Relaxed surfaces of Ca2Pd2Ag (Immm)

Miller indices refer to the conventional cell with roughly a = 4.5 Å, b = 5.8 Å, c = 8.4 Å. A slab's termination, or an adsorbate's site, needn't be the most stable one. Unless it was free, the lattice is the bulk crystal's, which may come from another functional.

A (001) slab (2 Ag, 4 Ca and 4 Pd atoms), relaxed in RPBE:
10
Lattice="4.5782 0 0 0 5.943 0 0 0 22.8021" pbc="T T F"
Ca 0 0 7.744
Pd 2.289 1.379 9.197
Ag 0 2.971 9.231
Pd 2.289 4.564 9.197
Ca 0 0 11.071
Ca 2.289 2.971 11.731
Ag 2.289 0 13.571
Pd 0 1.593 13.606
Pd 0 4.35 13.606
Ca 2.289 2.971 15.058

A (001) slab with OH added as an adsorbate (4 Ag, 8 Ca, 1 H, 1 O and 8 Pd atoms), relaxed in RPBE with the first 12 atoms held:
22
Lattice="4.5782 5.943 0 -4.5782 5.943 0 0 0 22.8021" pbc="T T F"
Ca 0 0 6.494
Ca 0 5.943 6.494
Pd -2.289 4.564 7.947
Pd 2.289 4.564 7.947
Pd -2.289 7.322 7.947
Pd 2.289 7.322 7.947
Ag 0 2.971 7.981
Ag 0 8.914 7.981
Ca 0 0 9.821
Ca 0 5.943 9.821
Ca -2.289 2.971 10.481
Ca 2.289 2.971 10.481
Pd 0 1.581 12.156
Pd 0 4.37 12.162
Ag -2.292 5.942 12.314
Ag 2.292 5.942 12.314
Pd 0 7.542 12.389
Pd 0 10.274 12.387
Ca -1.849 2.969 14.001
Ca 1.849 2.969 14.001
O 0 2.955 15.371
H 0 2.917 16.34

A (001) slab with O2H added as an adsorbate (4 Ag, 8 Ca, 1 H, 2 O and 8 Pd atoms), relaxed in RPBE with the first 12 atoms held:
23
Lattice="4.5782 5.943 0 -4.5782 5.943 0 0 0 22.8021" pbc="T T F"
Ca 0 0 6.494
Ca 0 5.943 6.494
Pd -2.289 4.564 7.947
Pd 2.289 4.564 7.947
Pd -2.289 7.322 7.947
Pd 2.289 7.322 7.947
Ag 0 2.971 7.981
Ag 0 8.914 7.981
Ca 0 0 9.821
Ca 0 5.943 9.821
Ca -2.289 2.971 10.481
Ca 2.289 2.971 10.481
Pd 0.008 1.578 12.153
Pd -0.003 4.355 12.175
Ag -2.284 5.946 12.329
Ag 2.273 5.956 12.276
Pd -0.013 7.579 12.369
Pd -0.011 10.311 12.407
Ca 1.949 2.979 13.975
Ca -1.929 2.96 14.059
H -0.272 0.936 14.722
O 0.024 2.817 15.273
O -0.637 1.477 15.475

A (001) slab (4 Ag, 8 Ca and 8 Pd atoms), relaxed in RPBE with the first 12 atoms held:
20
Lattice="4.5782 5.943 0 -4.5782 5.943 0 0 0 22.8021" pbc="T T F"
Ca 0 0 6.494
Ca 0 5.943 6.494
Pd -2.289 4.564 7.947
Pd 2.289 4.564 7.947
Pd -2.289 7.322 7.947
Pd 2.289 7.322 7.947
Ag 0 2.971 7.981
Ag 0 8.914 7.981
Ca 0 0 9.821
Ca 0 5.943 9.821
Ca -2.289 2.971 10.481
Ca 2.289 2.971 10.481
Ag -2.285 5.942 12.335
Ag 2.292 5.943 12.333
Pd 0.004 1.592 12.361
Pd 0.004 4.349 12.361
Pd 0.004 7.535 12.356
Pd 0.003 10.293 12.357
Ca -2.289 2.97 13.813
Ca -2.28 8.913 13.813
